Relaxed crystal structures

LaNi2P2 (I4/mmm), relaxed in r2SCAN+rVV10:
{"group": "I4/mmm", "cell": {"a": 3.983, "c": 9.628}, "sites": [["La", "2a", 0, 0, 0], ["Ni", "4d", 0, 0.5, 0.25], ["P", "4e", 0, 0, 0.3665]]}

LaNiP (P-6m2), relaxed in r2SCAN+rVV10:
{"group": "P-6m2", "cell": {"a": 4.014, "c": 4.076}, "sites": [["La", "1a", 0, 0, 0], ["Ni", "1d", "1/3", "2/3", 0.5], ["P", "1f", "2/3", "1/3", 0.5]]}

LaNiBN (P4/nmm), relaxed in r2SCAN+rVV10:
{"group": "P4/nmm", "origin": 2, "cell": {"a": 3.724, "c": 7.421}, "sites": [["La", "2c", 0.25, 0.25, 0.6765], ["Ni", "2a", 0.75, 0.25, 0], ["B", "2c", 0.25, 0.25, 0.1411], ["N", "2c", 0.25, 0.25, 0.336]]}

LaNiN (P42/mmc), relaxed in r2SCAN+rVV10:
{"group": "P4_2/mmc", "cell": {"a": 3.679, "c": 7.216}, "sites": [["La", "2e", 0, 0, 0.25], ["Ni", "2b", 0.5, 0.5, 0], ["N", "2c", 0, 0.5, 0]]}

La2NiN2 (I4/mmm), relaxed in r2SCAN+rVV10:
{"group": "I4/mmm", "cell": {"a": 3.745, "c": 12.011}, "sites": [["La", "4e", 0, 0, 0.3542], ["Ni", "2a", 0, 0, 0], ["N", "4e", 0, 0, 0.1553]]}

LaNiCuGe2 (I-4m2), relaxed in r2SCAN+rVV10:
{"group": "I-4m2", "cell": {"a": 4.191, "c": 9.946}, "sites": [["La", "2a", 0, 0, 0], ["Ni", "2c", 0, 0.5, 0.25], ["Cu", "2d", 0, 0.5, 0.75], ["Ge", "4e", 0, 0, 0.3694]]}

LaNiZnGe2 (I-4m2), relaxed in r2SCAN+rVV10:
{"group": "I-4m2", "cell": {"a": 4.169, "c": 10.327}, "sites": [["La", "2a", 0, 0, 0], ["Ni", "2c", 0, 0.5, 0.25], ["Zn", "2d", 0, 0.5, 0.75], ["Ge", "4e", 0, 0, 0.3757]]}

LaNi2GeP (I4mm), relaxed in r2SCAN+rVV10:
{"group": "I4mm", "cell": {"a": 4.066, "c": 9.774}, "sites": [["La", "2a", 0, 0, 0], ["Ni", "4b", 0, 0.5, 0.2417], ["Ge", "2a", 0, 0, 0.3659], ["P", "2a", 0, 0, 0.6358]]}
